Relaxed surfaces of ThNb2N4 (Cmcm)

Miller indices refer to the conventional cell with roughly a = 3.2 Å, b = 10.3 Å, c = 10.6 Å. A slab's termination, or an adsorbate's site, needn't be the most stable one. Unless it was free, the lattice is the bulk crystal's, which may come from another functional.

A (130) slab (40 N, 20 Nb and 10 Th atoms), relaxed in r2SCAN:
70
Lattice="7.0574 0 0 0 10.4647 0 0 0 26.6983" pbc="T T F"
Th 6.471 7.849 7.84
N 1.756 7.849 7.855
N 4.544 6.393 8.313
N 4.544 9.304 8.313
N 0.217 5.321 8.605
N 0.217 10.376 8.605
Nb 2.176 5.978 8.653
Nb 2.176 9.719 8.653
Nb 5.255 0.532 9.056
N 3.035 1.045 9.089
N 3.035 4.188 9.089
Nb 5.255 4.7 9.056
N 5.858 2.616 9.233
Th 1.315 2.616 9.287
N 6.663 7.849 10.136
Th 4.295 7.849 10.262
N 2.221 6.463 10.566
N 2.221 9.235 10.566
Nb 0.127 5.877 10.73
Nb 0.127 9.82 10.73
N 5.089 0.009 11.007
N 5.089 5.223 11.007
Nb 3.032 0.669 11.348
Nb 3.032 4.564 11.348
N 0.892 1.181 11.358
N 0.892 4.051 11.358
N 3.486 2.616 11.659
Th 6.031 2.616 11.744
Th 1.997 7.849 12.587
N 4.512 7.849 12.712
N 0.013 6.41 12.891
N 0.013 9.287 12.891
Nb 4.92 5.875 13.073
Nb 4.92 9.822 13.073
N 2.881 0 13.349
N 2.881 5.232 13.349
Nb 0.843 0.643 13.625
Nb 0.843 4.59 13.625
N 5.75 1.178 13.807
N 5.75 4.055 13.807
N 1.251 2.616 13.986
Th 3.766 2.616 14.111
N 2.277 7.849 15.039
Th 6.789 7.849 14.954
N 4.87 6.413 15.34
N 4.87 9.284 15.34
Nb 2.731 5.901 15.351
Nb 2.731 9.796 15.351
N 0.674 5.242 15.691
N 0.674 10.455 15.691
Nb 5.636 0.645 15.968
Nb 5.636 4.588 15.968
N 3.542 1.23 16.132
N 3.542 4.002 16.132
Th 1.468 2.616 16.436
N 6.158 2.616 16.562
Th 4.448 7.849 17.412
N 6.962 7.849 17.465
Nb 0.508 5.764 17.643
N 2.728 6.277 17.61
N 2.728 9.42 17.61
Nb 0.508 9.933 17.643
Nb 3.587 0.746 18.045
Nb 3.587 4.487 18.045
N 5.546 0.089 18.093
N 5.546 5.144 18.093
N 1.219 1.16 18.385
N 1.219 4.072 18.385
N 4.007 2.616 18.843
Th 6.35 2.616 18.858

A (131) slab (40 N, 20 Nb and 10 Th atoms), relaxed in r2SCAN with the first 27 atoms held:
70
Lattice="7.0574 0 0 2.2467 10.7254 0 0 0 26.8885" pbc="T T F"
N 5.128 8.151 11.495
Nb 3.091 8.704 11.928
N 7.964 9.18 12.2
N 7.103 3.762 12.444
Th 2.004 5.267 12.396
Nb 4.919 3.216 12.486
N 4.481 5.241 12.512
N 2.881 2.531 12.641
N 5.717 1.299 12.838
Nb 0.844 1.845 12.796
N 3.528 10.546 12.77
Th 6.006 10.519 12.887
N 7.103 6.606 13.083
Nb 4.919 7.082 13.354
N 2.881 7.636 13.788
Nb 7.902 8.189 14.221
N 5.717 8.665 14.493
N 4.856 3.248 14.737
Th 6.815 4.752 14.689
Nb 2.672 2.701 14.779
N 2.234 4.726 14.805
N 0.635 2.016 14.934
N 3.471 0.784 15.131
Nb 5.655 1.33 15.089
N 8.339 10.031 15.063
Th 3.759 10.004 15.18
N 4.856 6.091 15.376
Th 6.513 6.25 7.805
N 1.812 6.33 7.821
N 4.585 4.822 7.94
N 7.359 3.725 8.017
Th 1.26 1.064 8.231
N 6.085 1.128 8.189
N 3.112 2.46 8.215
Nb 2.278 4.342 8.204
Nb 5.284 2.959 8.338
N 4.61 7.611 8.554
Nb 2.194 7.968 8.98
N 7.319 8.602 9.144
N 3.091 9.732 9.597
Nb 5.337 9.044 9.671
N 6.744 5.774 10.098
Nb 7.233 3.788 10.22
N 2.299 4.349 10.17
Th 4.344 5.802 10.173
N 3.523 0.338 10.343
N 5.127 3.057 10.342
Th 5.981 0.298 10.432
N 0.93 1.82 10.43
Nb 3.088 2.287 10.537
N 2.283 7.093 10.748
Nb 7.233 7.615 11.09
Nb 2.78 6.495 15.526
N 7.74 7.121 16.087
Nb 5.681 7.756 16.578
N 3.499 8.193 16.834
Nb 0.527 2.14 16.953
N 2.695 2.698 16.989
Nb 3.527 0.852 17.106
Th 4.59 4.139 17.112
N 7.041 4.244 17.185
N 5.508 1.51 17.27
N 6.128 9.567 17.348
N 1.238 0.348 17.357
N 2.735 5.548 17.552
Th 8.466 9.543 17.56
Nb 7.502 6.17 17.871
N 5.484 6.444 18.317
Nb 3.454 7.03 18.401
N 8.646 7.628 18.925

A (110) slab (32 N, 16 Nb and 8 Th atoms), relaxed in r2SCAN:
56
Lattice="5.3541 0 0 0 10.4647 0 0 0 27.6108" pbc="T T F"
N 0.417 7.849 7.683
N 1.6 0.955 8.341
N 1.6 4.277 8.341
Nb 0.694 5.954 8.428
Nb 0.694 9.743 8.428
Th 3.415 7.849 8.795
N 4.305 5.395 9.142
N 4.305 10.302 9.142
Th 0.33 2.616 9.267
N 1.703 6.47 10.068
N 1.703 9.227 10.068
Nb 2.791 0.62 10.229
Nb 2.791 4.613 10.229
N 3.338 2.616 10.307
N 4.444 7.849 10.787
Nb 5.185 5.854 11.146
Nb 5.185 9.843 11.146
N 0.785 1.16 11.299
N 0.785 4.072 11.299
Th 2.3 7.849 11.963
N 3.392 0.018 12.195
N 3.392 5.214 12.195
Th 4.602 2.616 12.537
N 0.633 6.394 13.103
N 0.633 9.303 13.103
Nb 1.725 0.612 13.432
Nb 1.725 4.62 13.432
N 2.257 2.616 13.536
N 3.516 7.849 14.075
Nb 4.047 5.845 14.179
Nb 4.047 9.853 14.179
N 5.139 1.161 14.507
N 5.139 4.071 14.507
Th 1.171 7.849 15.074
N 2.381 5.25 15.416
N 2.381 10.447 15.416
Th 3.473 2.616 15.648
N 4.987 6.393 16.312
N 4.987 9.304 16.312
Nb 0.588 0.622 16.465
Nb 0.588 4.611 16.465
N 1.328 2.616 16.824
N 2.434 7.849 17.304
Nb 2.982 5.852 17.382
Nb 2.982 9.845 17.382
N 4.069 1.237 17.543
N 4.069 3.995 17.543
Th 0.088 7.849 18.343
N 1.467 0.163 18.469
N 1.467 5.069 18.469
Th 2.357 2.616 18.816
Nb 5.078 0.722 19.183
Nb 5.078 4.511 19.183
N 4.172 6.188 19.27
N 4.172 9.51 19.27
N 0.001 2.616 19.928
